Relaxed crystal structures

Ba2GdCu4O8 (Cmmm), relaxed in r2SCAN:
{"group": "Cmmm", "cell": {"a": 3.864, "b": 27.153, "c": 3.868}, "sites": [["Ba", "4i", 0, 0.136, 0], ["Gd", "2a", 0, 0, 0], ["Cu", "4j", 0, 0.2871, 0.5], ["Cu", "4j", 0, 0.4379, 0.5], ["O", "4i", 0, 0.446, 0], ["O", "4j", 0, 0.0538, 0.5], ["O", "4j", 0, 0.2182, 0.5], ["O", "4j", 0, 0.3542, 0.5]]}

CuCrO4 (P6422), relaxed in r2SCAN:
{"group": "P6_422", "cell": {"a": 6.212, "c": 7.228}, "sites": [["Cu", "3c", 0.5, 0, 0], ["Cr", "3d", 0.5, 0, 0.5], ["O", "12k", 0.1671, 0.4264, 0.6988]]}

NaCuMn2O6 (P63/mcm), relaxed in r2SCAN:
{"group": "P6_3/mcm", "cell": {"a": 4.937, "c": 11.375}, "sites": [["Na", "2a", 0, 0, 0.25], ["Cu", "2b", 0, 0, 0], ["Mn", "4d", "1/3", "2/3", 0], ["O", "12k", 0.344, 0, 0.0872]]}

LiCuMn2O6 (R3), relaxed in r2SCAN:
{"group": "R3", "cell": {"a": 4.845, "c": 13.44}, "sites": [["Li", "3a", 0, 0, 0.37], ["Cu", "3a", 0, 0, 0.6543], ["Mn", "3a", 0, 0, 0.165], ["Mn", "3a", 0, 0, 0.8524], ["O", "9b", 0.318, 0.0142, 0.2539], ["O", "9b", 0.6849, 0.9753, 0.764]]}

CuBO3 (R-3c), relaxed in r2SCAN:
{"group": "R-3c", "cell": {"a": 4.544, "c": 14.238}, "sites": [["Cu", "6b", 0, 0, 0], ["B", "6a", 0, 0, 0.25], ["O", "18e", 0.3023, 0, 0.25]]}

Li2CuO3 (P3112), relaxed in r2SCAN:
{"group": "P3_112", "cell": {"a": 4.948, "c": 6.883}, "sites": [["Cu", "3a", 0.1151, 0.8849, "1/3"], ["Li", "3a", 0.4405, 0.5595, "1/3"], ["Li", "3a", 0.7787, 0.2213, "1/3"], ["O", "3b", 0.0922, 0.9078, "5/6"], ["O", "3b", 0.4449, 0.5551, "5/6"], ["O", "3b", 0.7974, 0.2026, "5/6"]]}

CuMnVO6 (P3), relaxed in r2SCAN:
{"group": "P3", "cell": {"a": 4.787, "c": 4.328}, "sites": [["Cu", "1a", 0, 0, 0.01], ["V", "1b", "1/3", "2/3", 0.5347], ["Mn", "1c", "2/3", "1/3", 0.4489], ["O", "3d", 0.3543, -0.0004, 0.2353], ["O", "3d", 0.6535, -0.001, 0.7133]]}

LiCuCr2O6 (R3), relaxed in r2SCAN:
{"group": "R3", "cell": {"a": 4.877, "c": 13.527}, "sites": [["Li", "3a", 0, 0, 0.37], ["Cu", "3a", 0, 0, 0.6558], ["Cr", "3a", 0, 0, 0.1596], ["Cr", "3a", 0, 0, 0.8609], ["O", "9b", 0.324, 0.0193, 0.2541], ["O", "9b", 0.6826, 0.973, 0.7657]]}
